Relaxed surfaces of NpCu2Ge2 (I4/mmm)

Miller indices refer to the conventional cell with roughly a = 4.0 Å, c = 10.4 Å. A slab's termination, or an adsorbate's site, needn't be the most stable one. Unless it was free, the lattice is the bulk crystal's, which may come from another functional.

A (101) slab with H added as an adsorbate (Cu8Ge8HNp4, net moment 16.8 μB), relaxed in RPBE with the first 10 atoms held:
21
Lattice="2.0602 5.6043 0 -8.2408 0 0 0 0 22.0461" pbc="T T F"
Ge -6.181 1.936 6.786
Ge -2.06 1.936 6.786
Cu -4.12 3.148 6.778
Cu 0 3.148 6.778
Ge -4.12 5.297 7.879
Ge 0 5.297 7.879
Cu -6.181 3.956 8.332
Cu -2.06 3.956 8.332
Np -4.12 1.541 9.293
Np 0 1.541 9.293
Cu -4.136 4.859 10.353
Cu 0.017 4.882 10.352
Ge -6.184 3.384 10.664
Ge -2.057 3.403 10.72
Cu -2.058 5.523 12.028
Ge -6.171 1.181 12.128
Ge -2.068 1.185 12.164
Cu -6.181 5.496 12.163
Np -4.166 3.279 12.908
Np 0.044 3.317 12.903
H -6.173 4.413 13.548

A (101) slab with CH3 added as an adsorbate (CCu8Ge8H3Np4, net moment 0.3 μB), relaxed in RPBE with the first 10 atoms held:
24
Lattice="2.0602 5.6043 0 -8.2408 0 0 0 0 22.0461" pbc="T T F"
Ge -6.181 1.936 6.786
Ge -2.06 1.936 6.786
Cu -4.12 3.148 6.778
Cu 0 3.148 6.778
Ge -4.12 5.297 7.879
Ge 0 5.297 7.879
Cu -6.181 3.956 8.332
Cu -2.06 3.956 8.332
Np -4.12 1.541 9.293
Np 0 1.541 9.293
Cu -4.123 4.779 10.321
Cu 0.007 4.794 10.332
Ge -6.192 3.309 10.727
Ge -2.046 3.331 10.722
Cu -6.175 5.471 11.938
Cu -2.06 5.477 11.963
Ge -6.18 1.085 12.24
Ge -2.056 1.102 12.187
Np -4.117 3.188 12.891
Np -0.001 3.221 13.041
C -0.029 3.325 15.469
H -0.93 3.887 15.789
H 0.843 3.911 15.825
H -0.028 2.363 16.011
